Relaxed surfaces of Ag2Hg2InV3O12 (Cc)

Miller indices refer to the conventional cell with roughly a = 12.6 Å, b = 13.6 Å, c = 7.1 Å, beta = 113.2°. A slab's termination, or an adsorbate's site, needn't be the most stable one. Unless it was free, the lattice is the bulk crystal's, which may come from another functional.

A (010) slab (8 Ag, 8 Hg, 4 In, 48 O and 12 V atoms), relaxed in r2SCAN with the first 32 atoms held:
80
Lattice="7.0485 0 0 -1.957 11.4527 0 0 0 28.9952" pbc="T T F"
O 1.11 7.195 12.195
O 0.714 4.139 12.363
V 1.373 8.836 12.452
V 0.292 2.509 12.666
O 3.929 4.569 12.706
O 5.038 6.979 12.771
Hg 3.721 2.426 13.108
In 4.972 9.042 13.215
O 2.815 9.029 13.337
O 0.03 9.492 13.331
O 1.601 1.678 13.423
O 6.005 2.499 13.744
V 4.434 5.756 13.814
Hg 0.911 5.65 14.066
O 4.756 10.941 14.166
O 4.035 0.474 14.258
O 3.056 6.2 14.738
O 5.735 5.215 14.83
Hg -0.067 11.376 14.929
V 5.412 0.03 15.181
O 5.027 8.226 15.251
O 0.623 7.404 15.572
O 3.794 3.303 15.659
O 1.008 3.766 15.664
In 5.95 3.316 15.78
Hg 2.743 8.152 15.887
O 6.016 1.253 16.225
V -0.687 8.235 16.33
O 2.95 10.295 16.29
V 2.352 3.109 16.543
O -0.265 9.866 16.632
O 2.089 1.468 16.8
O -0.519 5.35 7.27
O 2.474 5.365 7.353
Hg 4.509 5.44 7.536
O 1.048 7.7 7.787
V 0.967 5.995 7.969
O 5.211 2.019 8.501
O 2.217 2.192 8.582
Hg 0.184 2.207 8.671
O 3.405 9.757 8.747
In 1.367 9.334 8.924
O -0.639 9.989 8.875
V 3.759 2.487 9.394
O 5.037 7.611 9.399
V 4.917 9.247 9.487
O 0.866 5.664 9.599
O 3.95 4.094 9.739
O 3.668 1.596 10.877
O 1.465 9.738 10.947
Ag 1.704 0.134 10.955
Ag -0.857 6.198 10.956
Ag 2.485 5.272 11.086
Ag 5.296 0.027 11.222
O -0.071 1.701 11.204
O 4.859 9.703 11.181
O 5.837 3.977 17.814
Ag 4.317 5.754 17.773
O -1.05 7.427 17.791
Ag 1.506 10.999 17.909
Ag 0.122 0.472 18.039
O 2.444 4.012 18.049
Ag 0.725 5.86 18.04
O 2.689 7.322 18.118
O 2.971 9.82 19.256
O -0.112 11.391 19.396
V 5.896 3.521 19.508
O 6.015 1.884 19.597
V 2.781 8.213 19.601
In 2.345 3.608 20.071
O 0.339 4.262 20.121
O 4.383 4.03 20.249
Hg -0.795 7.933 20.324
O 1.238 7.918 20.413
O 4.233 7.745 20.494
V 1.945 0.269 21.027
O 2.026 1.973 21.208
Hg 3.53 11.166 21.459
O 1.495 11.091 21.642
O -1.497 11.076 21.726

A (010) slab (8 Ag, 8 Hg, 4 In, 48 O and 12 V atoms), relaxed in r2SCAN:
80
Lattice="7.0485 0 0 -1.957 11.4527 0 0 0 28.5831" pbc="T T F"
O 6.01 4.723 7.533
Ag 4.509 6.138 7.469
O 2.884 7.468 7.632
O 5.834 2.015 7.762
Ag 6.844 0.156 7.904
V 5.936 3.442 8.616
O 3.338 9.938 8.815
O -0.623 10.229 8.86
O 2.475 1.255 9.085
V 2.959 8.268 9.092
O 0.332 3.371 9.626
O 4.462 3.653 9.62
Hg -0.772 8.143 9.561
In 2.422 3.212 9.77
O 1.483 8.176 10.019
V -0.118 11.42 10.009
O 4.212 7.542 10.052
Hg 3.309 11.36 10.402
O 2.282 5.16 10.603
O -0.46 6.12 10.622
O 0.479 0.454 10.912
O 1.076 10.846 11.124
Hg 4.487 5.52 11.249
V 0.907 5.67 11.552
O 5.096 1.512 11.847
O 2.451 2.41 11.772
O -0.802 8.945 12.035
Hg 0.108 2.374 12.122
In 1.358 8.972 12.099
O 3.445 9.445 12.076
O 1.451 6.916 12.583
V 3.859 2.371 12.748
O 0.401 4.478 12.659
V 4.785 8.733 12.902
O 4.351 3.97 13.008
O 4.53 7.084 13.149
O 3.533 1.527 14.21
O 1.378 9.593 14.151
Ag -0.272 11.322 14.188
Ag -0.794 5.685 14.331
Ag 2.731 5.685 14.252
O 0.009 1.527 14.373
O 4.903 9.593 14.432
Ag 3.252 11.322 14.395
O 1.006 7.084 15.434
O 0.827 3.97 15.575
V 1.261 8.733 15.681
V 0.335 2.371 15.835
O 3.926 4.478 15.924
O 4.975 6.916 16
Hg 3.632 2.374 16.461
O 2.722 8.945 16.548
In 4.883 8.972 16.484
O -0.079 9.445 16.507
O 1.572 1.512 16.736
O 5.975 2.41 16.811
V 4.431 5.67 17.031
Hg 0.962 5.52 17.334
O 4.6 10.846 17.459
O 4.003 0.454 17.671
O 5.806 5.16 17.98
O 3.064 6.12 17.961
Hg -0.216 11.36 18.181
O 0.688 7.542 18.531
O 5.007 8.176 18.564
V 3.406 11.42 18.574
In 5.947 3.212 18.813
O 3.856 3.371 18.957
O 0.938 3.653 18.963
Hg 2.753 8.143 19.022
O 5.999 1.255 19.498
V -0.566 8.268 19.492
O 2.902 10.229 19.723
O -0.187 9.938 19.768
V 2.412 3.442 19.967
Ag 3.32 0.156 20.679
O 2.309 2.015 20.821
O -0.64 7.468 20.951
O 2.485 4.723 21.05
Ag 0.985 6.138 21.114

A (110) slab (8 Ag, 8 Hg, 4 In, 48 O and 12 V atoms), relaxed in r2SCAN with the first 47 atoms held:
80
Lattice="7.0485 0 0 2.5458 8.9556 0 0 0 33.1291" pbc="T T F"
O 2.21 0.432 12.008
O 1.513 3.143 11.969
Hg 4.436 1.297 12.162
V 0.909 1.559 12.241
O 4.634 3.724 12.171
V 8.422 6.724 12.532
O 7.078 7.819 12.589
In 4.972 7.442 12.861
O 2.815 7.528 12.948
O 8.159 5.477 13.629
O 7.453 1.652 13.863
Ag 2.719 3.627 14.01
Ag 6.243 3.686 14.06
O 5.038 5.782 14.163
O 4.238 1.641 14.412
O 5.027 8.486 14.79
Hg 2.743 8.928 15.253
V 3.816 0.366 15.473
O 7.671 8.208 15.627
V 4.434 5.802 15.77
O 3.929 4.19 15.974
Hg 7.96 5.928 16.013
O 3.056 6.796 16.019
O 7.762 3.653 16.086
O 5.735 6.237 16.836
O 3.374 0.934 17.044
O 6.898 1.195 17.26
V 7.34 2.843 17.533
Hg 3.721 3.13 17.879
O 6.005 3.666 18.229
Ag 5.204 0.014 18.442
Ag 4.226 8.943 18.419
O 8.057 5.952 18.484
O 1.601 2.893 18.656
O 3.794 5.652 18.836
In 5.95 5.753 18.904
V 2.352 6.208 19.55
O 6.009 7.746 19.689
O 2.485 7.939 19.85
O 4.035 2.766 20.115
O 6.713 2.065 20.814
O 6.016 4.776 20.774
Hg 1.89 2.93 20.968
V 5.412 3.192 21.047
O 2.089 5.356 20.976
V 5.876 8.356 21.337
O 1.987 0.496 21.394
O 2.914 1.183 7.004
V 2.636 1.097 8.562
O 4.544 8.515 8.917
Hg 6.23 1.782 9.02
O 1.272 2.312 8.983
O 4.239 1.248 9.439
O 3.466 4.359 9.739
O 6.334 4.146 9.923
Ag 2.957 7.469 9.866
Ag 6.619 7.725 9.939
In 1.411 4.122 10.139
V 4.847 4.593 10.736
O 8.478 6.162 10.815
O 4.973 6.288 11.087
O 6.575 1.145 11.32
In 6.935 0.135 21.734
O 4.773 0.205 21.735
O 5.66 7.088 22.418
O 4.882 3.355 22.64
Ag 3.8 5.399 22.707
Ag 7.316 5.449 22.801
O 2.445 7.357 22.912
O 1.397 3.444 23.029
O 6.921 1.136 23.704
Hg 4.849 1.444 24.124
V 1.264 2.197 24.244
O 2.802 1.328 24.447
V 2.102 7.212 24.616
O 1.823 5.625 24.754
O 7.6 8.03 25.05
Hg 5.575 7.76 25.176
O 3.584 7.623 25.465
O 7.856 2.883 25.598

A (11-1) slab (8 Ag, 8 Hg, 4 In, 48 O and 12 V atoms), relaxed in r2SCAN with the first 36 atoms held:
80
Lattice="9.3104 0 0 -2.8016 9.6244 0 0 0 28.2992" pbc="T T F"
Ag 8.837 0.66 11.424
In -1.046 4.268 11.613
O 0.534 5.668 11.562
O 4.735 6.043 11.793
O 2.346 1.15 12.432
O 2.623 3.916 12.526
O 0.03 2.755 12.683
O 6.791 7.763 12.681
V 5.533 0.345 12.963
Hg 5.012 4.099 12.961
O 7.239 0.106 13.096
V 1.732 2.62 13.12
Ag 2.22 6.273 13.188
Hg -0.406 8.48 13.35
O 7.326 4.795 13.483
O 5.126 1.876 13.649
O 1.836 8.72 13.716
Ag 7.899 2.011 14.541
Hg 5.518 8.164 14.518
O -0.027 6.425 14.6
O 1.873 2.587 14.816
O 3.846 6.788 14.841
V -1.298 5.386 14.963
O -1.828 9.222 15.018
O 4.583 4.17 15.234
Hg 4.319 1.962 15.769
O -0.747 3.997 15.898
O 6.845 6.238 15.862
V 3.797 5.51 15.964
O 2.108 5.32 16.209
Ag 1.313 7.603 16.325
O 6.526 1.305 16.35
O 3.242 0.183 16.455
V 1.553 0.014 16.579
In 1.186 3.476 16.661
O 5.318 8.676 16.825
O 0.305 3.11 7.342
O 6.437 3.597 8.308
Hg -1.303 4.89 8.279
V 0.994 2.895 8.809
O -0.021 6.42 8.751
O 2.172 4.039 9.029
O 1.768 1.229 9.066
Ag -2.367 9.263 9.126
O 7.028 0.974 9.238
O 4.468 2.202 9.478
Hg 3.347 8.784 9.486
V 6.128 2.471 9.559
O -0.304 3.156 9.972
O 2.332 7.097 9.979
O 5.589 7.967 10.025
Ag 3.564 4.929 10.313
V 0.641 6.835 10.267
In 3.194 0.86 10.507
O 7.266 5.896 10.649
O -0.017 8.368 10.752
O 6.451 3.151 11.127
O 5.07 0.365 11.326
V 6.115 6.939 11.299
O 0.757 1.444 17.048
O 4.473 5.946 17.496
V 6.995 0.187 17.562
O 3.115 3.045 17.598
In 6.295 6.99 17.695
O -1.459 8.438 17.817
O 2.891 8.902 18.041
O 0.358 3.937 18.594
Ag 6.751 3.351 18.729
O 7.286 5.583 18.844
O 7.755 1.01 18.961
O 0.811 6.728 18.982
Ag 0.825 9.153 19.015
O 5.026 1.993 19.226
V 3.543 2.7 19.229
V -0.341 5.352 19.346
Hg 0.374 1.371 19.475
Hg 2.486 5.665 19.463
O 2.374 1.521 19.887
O 3.728 4.221 20.081
O -0.321 5.068 20.914

A (100) slab (8 Ag, 8 Hg, 4 In, 48 O and 12 V atoms), relaxed in r2SCAN with the first 32 atoms held:
80
Lattice="7.0485 0 0 0 13.7713 0 0 0 25.5835" pbc="T T F"
O 3.056 3.683 10.945
O 6.581 10.089 10.945
Ag 6.243 0.039 11.427
V 4.434 2.76 11.389
Ag 0.702 6.903 11.418
Ag 4.226 6.868 11.418
V 0.909 11.012 11.389
Ag 2.719 13.733 11.427
Hg 0.911 3.011 11.496
Hg 4.436 10.76 11.496
O 5.735 3.775 11.931
O 2.21 9.996 11.931
O 3.929 1.651 12.577
O 0.404 12.12 12.577
O 0.714 1.308 13.006
O 4.238 12.463 13.006
O 6.009 6.76 13.16
O 2.485 7.012 13.16
O 1.008 4.61 13.38
O 4.533 9.162 13.38
O 3.794 4.604 13.843
In 5.95 4.725 13.83
In 2.426 9.046 13.83
O 0.269 9.167 13.843
V 2.352 5.489 14.037
V 5.876 8.283 14.037
V 0.292 1.611 14.637
O 6.005 2.689 14.646
O 2.481 11.082 14.646
V 3.816 12.161 14.637
Hg 3.721 2.053 14.72
Hg 0.197 11.718 14.72
O 5.025 0.1 7.69
O 0.024 2.217 7.702
O 3.548 11.554 7.702
O 1.5 13.672 7.69
O 6.556 6.716 7.81
O 3.032 7.055 7.81
O 2.895 2.337 7.915
O 6.419 11.434 7.915
In 5.009 2.153 8.084
In 1.485 11.618 8.084
V 1.419 1.458 8.315
V 4.943 12.313 8.315
O 5.01 4.301 8.351
O 1.485 9.471 8.351
Hg 2.878 4.795 8.585
Hg 6.403 8.976 8.585
V 6.366 5.455 8.849
V 2.842 8.316 8.849
O 0.834 4.653 9.164
O 4.358 9.118 9.164
O 1.266 1.31 10.049
O 4.79 12.461 10.049
O 5.068 1.774 10.162
O 1.544 11.997 10.162
O 5.93 6.149 10.329
O 2.406 7.622 10.329
O 1.654 2.345 15.409
O 5.178 11.427 15.409
O 6.94 0.197 15.605
O 3.416 13.574 15.605
O 2.102 5.683 15.716
O 5.627 8.088 15.716
O 5.936 5.197 15.89
O 2.412 8.574 15.89
Ag 3.908 6.81 16.691
Ag 0.384 6.962 16.691
Ag 5.231 1.087 16.823
Ag 1.707 12.684 16.823
O 4.222 3.201 17.24
O 0.697 10.57 17.24
Hg 2.144 3.633 17.395
V 5.65 4.376 17.362
V 2.125 9.395 17.362
Hg 5.668 10.138 17.395
O 0.123 3.66 17.865
O 3.647 10.112 17.865
O 5.187 5.583 18.354
O 1.663 8.188 18.354
